Relaxed structures: P-3m1 TiTe2(0001) on Fm-3m KH(110)

13 cells of TiTe2(0001) on 7 of KH(110), with [5-4-10] along [1-11]; the film is strained by +0.0% and −2.9% in the plane and +1.8% along its normal. The learned potential PET-MAD placed the film on the substrate, for up to three pairs of terminations. DFT then relaxed up to 6 Å on each side of the interface, with the rest of the substrate held and the rest of the film rigid, and the same atoms of each slab alone.

The interface (70 H, 70 K, 52 Te and 26 Ti atoms), relaxed in r2SCAN+rVV10:
218
Lattice="-7.9528 5.6235 0 -11.9292 -11.247 0 0 0 44.8" pbc="T T F"
K -13.916 -8.435 6.885
K -9.94 -8.435 6.885
K -13.916 -2.812 6.885
K -9.94 -2.812 6.885
K -5.963 -2.812 6.885
K -9.94 2.812 6.885
K -5.963 2.812 6.885
H -17.89 -5.622 7.018
H -13.913 -5.622 7.018
H -9.937 -5.622 7.018
H -13.913 0.001 7.018
H -9.937 0.001 7.018
H -5.96 0.001 7.018
H -1.984 0.001 7.018
H -11.935 -8.435 8.758
K -19.872 -5.617 8.847
K -15.895 -5.617 8.847
K -11.919 -5.617 8.847
K -7.943 -5.617 8.847
H -15.912 -2.812 8.758
H -11.935 -2.812 8.758
H -7.959 -2.812 8.758
H -3.983 -2.812 8.758
K -11.919 0.006 8.847
K -7.943 0.006 8.847
K -3.966 0.006 8.847
H -7.959 2.812 8.758
H -3.983 2.812 8.758
K -13.932 -8.436 10.821
K -9.955 -8.436 10.821
K -13.932 -2.812 10.821
K -9.955 -2.812 10.821
K -5.979 -2.812 10.821
K -9.955 2.811 10.821
K -5.979 2.811 10.821
H -17.893 -5.624 10.879
H -13.917 -5.624 10.879
H -9.941 -5.624 10.879
H -5.964 -5.624 10.879
H -9.941 0 10.879
H -5.964 0 10.879
H -1.988 0 10.879
H -11.929 -8.435 12.811
K -15.906 -5.623 12.811
K -11.929 -5.623 12.811
K -7.953 -5.623 12.811
H -15.906 -2.812 12.811
H -11.929 -2.812 12.811
H -7.953 -2.812 12.811
H -3.976 -2.812 12.811
K -11.929 0 12.811
K -7.953 0 12.811
K -3.976 0 12.811
K 0 0 12.811
H -7.953 2.812 12.811
H -3.976 2.812 12.811
K -13.917 -8.435 14.799
K -9.941 -8.435 14.799
H -17.894 -5.623 14.799
H -13.917 -5.623 14.799
H -9.941 -5.623 14.799
H -5.965 -5.623 14.799
K -13.917 -2.812 14.799
K -9.941 -2.812 14.799
K -5.965 -2.812 14.799
H -9.941 0 14.799
H -5.965 0 14.799
H -1.988 0 14.799
K -9.941 2.812 14.799
K -5.965 2.812 14.799
H -11.929 -8.435 16.787
K -15.906 -5.623 16.787
K -11.929 -5.623 16.787
K -7.953 -5.623 16.787
H -15.906 -2.812 16.787
H -11.929 -2.812 16.787
H -7.953 -2.812 16.787
H -3.976 -2.812 16.787
K -11.929 0 16.787
K -7.953 0 16.787
K -3.976 0 16.787
K 0 0 16.787
H -7.953 2.812 16.787
H -3.976 2.812 16.787
K -13.917 -8.435 18.776
K -9.941 -8.435 18.776
H -17.894 -5.623 18.776
H -13.917 -5.623 18.776
H -9.941 -5.623 18.776
H -5.965 -5.623 18.776
K -13.917 -2.812 18.776
K -9.941 -2.812 18.776
K -5.965 -2.812 18.776
H -9.941 0 18.776
H -5.965 0 18.776
H -1.988 0 18.776
K -9.941 2.812 18.776
K -5.965 2.812 18.776
H -11.923 -8.434 20.702
K -15.902 -5.619 20.741
H -15.898 -2.804 20.724
H -11.928 -2.806 20.747
H -3.985 -2.821 20.742
H -7.963 2.803 20.719
H -3.979 2.807 20.699
K -7.954 5.617 20.74
K -11.924 -5.615 20.758
K -7.952 -5.613 20.771
H -7.959 -2.811 20.753
K -11.932 -0.002 20.775
K -7.96 -0.009 20.769
K -3.98 -0.014 20.755
K -13.915 -8.44 22.659
K -9.938 -8.448 22.694
H -17.887 -5.628 22.735
K -5.967 2.814 22.683
H -13.93 -5.639 22.758
H -9.966 -5.643 22.8
H -5.982 -5.634 22.83
K -13.923 -2.826 22.759
K -9.955 -2.819 22.805
K -5.979 -2.807 22.797
H -9.932 0.005 22.83
H -5.94 0.012 22.794
H -1.966 0.008 22.756
K -9.95 2.821 22.751
H -15.898 -8.425 24.449
H -11.941 -8.465 24.461
H -15.938 -2.874 24.539
H -7.934 2.853 24.51
K -15.929 -5.674 24.645
K -19.834 -5.605 24.64
H -11.97 -2.859 24.597
H -7.979 -2.823 24.607
H -3.98 -2.776 24.572
K -12.006 -5.701 24.687
K -8.025 -5.672 24.709
K -11.936 0.017 24.705
K -7.879 0.055 24.699
K -3.887 0.067 24.676
Te -12.032 -8.195 27.74
Te -3.781 2.619 27.744
Te -8.359 -7.766 27.75
Te -17.858 -5.598 27.755
Te -14.166 -5.154 27.754
Te -10.483 -4.714 27.765
Te -6.818 -4.28 27.775
Te -12.648 -1.716 27.767
Te -8.995 -1.287 27.779
Te -5.338 -0.854 27.775
Te -1.664 -0.416 27.762
Te -11.115 1.77 27.774
Te -7.454 2.192 27.759
Ti -13.759 -9.476 29.477
Ti -10.093 -9.043 29.476
Ti -15.892 -6.491 29.471
Ti -12.209 -6.055 29.478
Ti -8.537 -5.617 29.495
Ti -14.383 -2.994 29.487
Ti -10.719 -2.571 29.508
Ti -7.053 -2.147 29.515
Ti -3.38 -1.722 29.502
Ti -12.825 0.446 29.508
Ti -9.163 0.89 29.506
Ti -5.498 1.332 29.492
Ti -7.65 4.326 29.481
Te -11.811 -10.368 31.189
Te -13.951 -7.333 31.202
Te -10.279 -6.908 31.212
Te -16.098 -4.321 31.188
Te -12.431 -3.894 31.2
Te -8.759 -3.459 31.216
Te -5.087 -3.016 31.22
Te -14.559 -0.856 31.225
Te -10.888 -0.421 31.231
Te -7.217 0.018 31.223
Te -3.548 0.453 31.204
Te -9.367 3.051 31.212
Te -5.694 3.487 31.202
Te -11.997 -8.238 34.5
Te -8.326 -7.806 34.5
Te -17.808 -5.643 34.5
Te -14.138 -5.21 34.5
Te -10.467 -4.778 34.5
Te -6.797 -4.345 34.5
Te -12.608 -1.75 34.5
Te -8.938 -1.317 34.5
Te -5.267 -0.885 34.5
Te -1.597 -0.452 34.5
Te -11.079 1.711 34.5
Te -7.409 2.144 34.5
Te -3.738 2.576 34.5
Ti -13.721 -9.551 36.227
Ti -10.051 -9.118 36.227
Ti -15.862 -6.523 36.227
Ti -12.192 -6.09 36.227
Ti -8.521 -5.657 36.227
Ti -14.333 -3.062 36.227
Ti -10.663 -2.629 36.227
Ti -6.992 -2.197 36.227
Ti -3.322 -1.764 36.227
Ti -12.804 0.399 36.227
Ti -9.133 0.831 36.227
Ti -5.463 1.264 36.227
Ti -7.604 4.292 36.227
Te -11.769 -10.417 37.963
Te -13.911 -7.389 37.963
Te -10.24 -6.957 37.963
Te -16.052 -4.361 37.963
Te -12.381 -3.929 37.963
Te -8.711 -3.496 37.963
Te -5.04 -3.064 37.963
Te -14.522 -0.901 37.963
Te -10.852 -0.468 37.963
Te -7.181 -0.035 37.963
Te -3.511 0.397 37.963
Te -9.322 2.993 37.963
Te -5.652 3.425 37.963

The strained slab of P-3m1 TiTe2(0001) alone (52 Te and 26 Ti atoms), relaxed in r2SCAN+rVV10:
78
Lattice="-7.9528 5.6235 0 -11.9292 -11.247 0 0 0 24" pbc="T T F"
Te -12.055 -8.196 6.909
Te -8.385 -7.764 6.908
Te -17.867 -5.6 6.909
Te -14.196 -5.168 6.909
Te -10.526 -4.736 6.908
Te -6.855 -4.303 6.908
Te -12.667 -1.708 6.908
Te -8.997 -1.275 6.908
Te -5.326 -0.842 6.908
Te -1.655 -0.409 6.909
Te -11.138 1.753 6.908
Te -7.467 2.186 6.909
Te -3.797 2.619 6.909
Ti -13.78 -9.501 8.645
Ti -10.108 -9.069 8.645
Ti -15.921 -6.473 8.645
Ti -12.25 -6.041 8.645
Ti -8.58 -5.608 8.645
Ti -14.391 -3.012 8.645
Ti -10.722 -2.581 8.644
Ti -7.05 -2.148 8.644
Ti -3.38 -1.715 8.645
Ti -12.862 0.448 8.645
Ti -9.192 0.879 8.644
Ti -5.521 1.313 8.645
Ti -7.662 4.341 8.645
Te -11.829 -10.371 10.361
Te -13.97 -7.343 10.361
Te -10.299 -6.91 10.361
Te -16.111 -4.315 10.361
Te -12.441 -3.883 10.361
Te -8.77 -3.45 10.361
Te -5.1 -3.017 10.36
Te -14.582 -0.855 10.36
Te -10.911 -0.422 10.36
Te -7.241 0.011 10.36
Te -3.571 0.443 10.361
Te -9.382 3.038 10.36
Te -5.711 3.471 10.361
Te -11.997 -8.226 13.606
Te -8.326 -7.793 13.606
Te -17.808 -5.63 13.606
Te -14.138 -5.198 13.606
Te -10.467 -4.765 13.606
Te -6.797 -4.333 13.606
Te -12.608 -1.737 13.606
Te -8.938 -1.304 13.606
Te -5.267 -0.872 13.606
Te -1.597 -0.439 13.606
Te -11.079 1.724 13.606
Te -7.408 2.156 13.606
Te -3.738 2.589 13.606
Ti -13.721 -9.538 15.333
Ti -10.051 -9.105 15.333
Ti -15.862 -6.51 15.333
Ti -12.192 -6.077 15.333
Ti -8.521 -5.645 15.333
Ti -14.333 -3.049 15.333
Ti -10.662 -2.617 15.333
Ti -6.992 -2.184 15.333
Ti -3.321 -1.752 15.333
Ti -12.804 0.411 15.333
Ti -9.133 0.844 15.333
Ti -5.463 1.276 15.333
Ti -7.604 4.304 15.333
Te -11.769 -10.405 17.069
Te -13.91 -7.377 17.069
Te -10.24 -6.944 17.069
Te -16.052 -4.349 17.069
Te -12.381 -3.916 17.069
Te -8.71 -3.483 17.069
Te -5.04 -3.051 17.069
Te -14.522 -0.888 17.069
Te -10.852 -0.455 17.069
Te -7.181 -0.023 17.069
Te -3.511 0.41 17.069
Te -9.322 3.005 17.069
Te -5.652 3.438 17.069
